Relaxed structures from a DFT study of these cases:
- the reaction C4H10O3P* → C4H10O2P* + O* at a full inhibitor layer of butylphosphonic acid (bound by BuPO3H2 → PC4H10O3* + ½ H2; 5.9 per nm²) on bare Mo(110)
- the reaction C4H10O3P* → C4H9* + HO3P* at a full inhibitor layer of butylphosphonic acid (bound by BuPO3H2 → PC4H10O3* + ½ H2; 5.9 per nm²) on bare Mo(110)

They can include metastable forms and reference structures, such as a clean host or a free molecule. Learned potentials proposed many of the starting structures, and made any amorphous part.

A slab (C36H90Mo88O27P9), relaxed in r2SCAN+rVV10 with the first 44 atoms held:
250
Lattice="12.9631 0 0 -6.1003 11.8623 0 0 0 32.5" pbc="T T F"
Mo 6.482 0 6
Mo 9.15 0.539 6
Mo 11.819 1.078 6
Mo 1.525 1.618 6
Mo 4.194 2.157 6
Mo 6.863 2.696 6
Mo 9.532 3.235 6
Mo -0.762 3.774 6
Mo 1.906 4.314 6
Mo 4.575 4.853 6
Mo 7.244 5.392 6
Mo -3.05 5.931 6
Mo -0.381 6.47 6
Mo 2.288 7.01 6
Mo 4.957 7.549 6
Mo 7.625 8.088 6
Mo -2.669 8.627 6
Mo 0 9.166 6
Mo 2.669 9.706 6
Mo 5.338 10.245 6
Mo -4.957 10.784 6
Mo -2.288 11.323 6
Mo 0 0 8.223
Mo 2.669 0.539 8.223
Mo 5.338 1.078 8.223
Mo 8.007 1.618 8.223
Mo 10.676 2.157 8.223
Mo 0.381 2.696 8.223
Mo 3.05 3.235 8.223
Mo 5.719 3.774 8.223
Mo 8.388 4.314 8.223
Mo -1.906 4.853 8.223
Mo 0.763 5.392 8.223
Mo 3.431 5.931 8.223
Mo 6.1 6.47 8.223
Mo 8.769 7.01 8.223
Mo -1.525 7.549 8.223
Mo 1.144 8.088 8.223
Mo 3.813 8.627 8.223
Mo 6.482 9.166 8.223
Mo -3.813 9.706 8.223
Mo -1.144 10.245 8.223
Mo 1.525 10.784 8.223
Mo 4.194 11.323 8.223
Mo 6.495 0.003 10.442
Mo 11.816 1.086 10.439
Mo -0.396 6.469 10.444
Mo 2.288 6.991 10.436
Mo -2.676 8.619 10.446
Mo 2.674 9.711 10.443
Mo -2.291 11.343 10.423
Mo 9.145 0.532 10.479
Mo 1.536 1.629 10.462
Mo 4.206 2.167 10.474
Mo 6.866 2.699 10.457
Mo 9.53 3.237 10.451
Mo -0.764 3.773 10.458
Mo 1.9 4.307 10.475
Mo 4.567 4.847 10.465
Mo 7.244 5.388 10.451
Mo -3.046 5.934 10.478
Mo 4.968 7.553 10.466
Mo 7.623 8.095 10.455
Mo 0.002 9.16 10.453
Mo 5.338 10.242 10.453
Mo -4.967 10.777 10.462
Mo 1.138 8.071 12.525
Mo -1.129 10.256 12.49
Mo 2.662 0.578 12.588
Mo 5.357 1.067 12.61
Mo 8.038 1.556 12.584
Mo 10.68 2.185 12.618
Mo 0.367 2.666 12.629
Mo 5.753 3.787 12.624
Mo -1.942 4.918 12.59
Mo 0.73 5.395 12.6
Mo 3.454 5.881 12.607
Mo 6.066 6.511 12.582
Mo 8.754 7.029 12.588
Mo 3.822 8.621 12.564
Mo -3.814 9.728 12.581
Mo 4.198 11.318 12.606
Mo -6.065 11.84 12.554
Mo 3.051 3.236 12.682
Mo 8.397 4.267 12.653
Mo -1.513 7.57 12.739
Mo 6.48 9.166 12.742
Mo 1.516 10.737 12.724
O -1.203 9.12 14.38
O 7.845 0.198 14.492
O 1.271 9.224 14.487
O 6.8 10.627 14.464
O 2.876 1.588 14.555
O 3.209 4.884 14.599
O -1.841 6.337 14.619
O 6.18 7.85 14.604
O 10.784 2.513 14.749
O 3.713 8.196 14.732
O 5.287 1.006 14.814
O 0.316 2.357 14.834
O 5.855 3.95 14.772
O 8.367 3.935 14.798
O 0.737 5.317 14.764
O 8.681 6.869 14.763
O -3.734 10.145 14.796
O 4.145 11.488 14.846
P -0.014 9.372 15.321
H 1.029 1.007 15.41
H 2.759 7.415 15.422
H -0.285 11.596 15.365
P 8.964 0.11 15.539
H -0.351 4.766 15.527
P 2.068 5.328 15.521
H 7.587 6.281 15.519
P -2.972 6.793 15.547
P 5.019 8.225 15.533
H -3.002 8.96 15.549
H 4.858 10.4 15.548
P -5.01 10.65 15.479
P 4.03 1.48 15.559
H 9.621 2.134 15.559
P -0.942 2.702 15.625
H 4.783 3.469 15.589
P 7.114 4.191 15.614
O 1.175 0.238 16.037
O -0.129 10.775 15.958
O -0.903 4.161 16.147
O 7.078 5.652 16.145
O 2.306 6.754 16.073
O 9.1 1.518 16.183
O 4.25 2.861 16.225
O -2.75 8.207 16.168
O 5.16 9.637 16.161
H -0.346 7.364 16.559
H 1.631 3.38 16.818
H 9.602 4.814 16.815
H 4.678 6.213 16.773
C 0.028 8.359 16.811
H 7.491 8.728 16.815
H 2.242 10 16.767
H -2.626 11.338 16.78
H 11.558 0.764 16.931
H 6.707 2.24 16.908
C 3.845 0.466 17.039
C 1.992 4.385 17.047
C 4.983 7.228 17.03
H 1.084 8.212 17.034
C 7.838 9.739 17.036
C 2.638 10.981 17.027
C 7.053 3.249 17.145
C 9.948 5.819 17.058
C 11.931 1.765 17.158
H 4.886 0.316 17.339
H 3.032 4.26 17.35
H -1.965 5.698 17.333
H 6.026 7.142 17.341
H -4.076 9.614 17.319
H 3.672 10.798 17.336
H 0.006 1.631 17.474
H 8.091 3.138 17.465
H -1.703 9.2 17.825
H 0.174 5.197 17.918
H 3.128 7.943 17.913
H 2.054 1.228 17.995
H 10.116 2.599 18.005
H 5.214 4.058 17.971
H 8.142 6.588 17.984
C -0.665 8.952 18.042
H 6.06 10.542 17.988
H 0.846 11.744 17.982
C 3.109 1.076 18.228
C 1.217 5.029 18.195
C 9.193 6.431 18.237
C 4.171 7.791 18.197
C 7.108 10.359 18.225
C 1.909 11.622 18.205
C 11.151 2.413 18.301
C 6.242 3.865 18.284
H -0.176 9.888 18.316
H 8.409 0.763 18.378
H 3.529 2.061 18.45
H 1.646 6.009 18.417
H -1.373 3.387 18.536
H -3.352 7.415 18.468
H 4.567 8.771 18.478
H -5.411 11.33 18.459
H 6.671 4.833 18.558
H -1.078 7.04 18.935
H 3.84 5.872 19.106
H 5.807 1.974 19.205
H 0.863 3.162 19.203
H 8.896 4.542 19.223
C -0.614 7.989 19.221
H 6.796 8.463 19.188
H -3.265 11.052 19.228
H 10.726 0.555 19.287
H 1.724 9.771 19.298
C 1.272 4.151 19.441
C 4.238 6.851 19.395
H 0.43 7.747 19.45
C 7.201 9.448 19.445
C 3.241 0.182 19.456
C 11.169 1.525 19.539
C 6.233 2.942 19.496
C 9.286 5.536 19.468
C 2.087 10.79 19.472
H 4.305 0.023 19.671
H 2.321 3.978 19.711
H -2.622 5.385 19.725
H 5.289 6.676 19.655
H -4.708 9.276 19.693
H 3.158 10.687 19.682
H 12.21 1.314 19.815
H 7.267 2.733 19.795
H -2.342 8.789 20.254
H 4.423 3.711 20.409
H -0.522 4.922 20.382
H 7.485 6.256 20.437
H 2.438 7.551 20.379
H 5.415 10.178 20.431
H 1.487 0.935 20.483
H 9.397 2.355 20.468
C -1.297 8.541 20.463
H 0.315 11.514 20.49
C 0.528 4.744 20.628
C 3.492 7.377 20.612
C 2.548 0.759 20.682
C 10.437 2.139 20.723
C 5.464 3.511 20.679
C 8.542 6.1 20.67
C 6.47 10.003 20.658
C 1.386 11.395 20.678
H -0.809 9.455 20.809
H 7.887 0.522 20.909
H 0.96 5.702 20.926
H 2.989 1.717 20.966
H 10.901 3.08 21.026
H 5.9 4.454 21.016
H 8.955 7.065 20.972
H 3.912 8.327 20.951
H 6.898 10.956 20.974
H -1.283 7.821 21.284
H 3.537 6.672 21.445
H 2.62 0.087 21.539
H 5.462 2.821 21.526
H 0.56 4.078 21.493
H 8.598 5.427 21.528
H 6.52 9.315 21.505
H 10.437 1.469 21.586
H 1.502 10.77 21.566
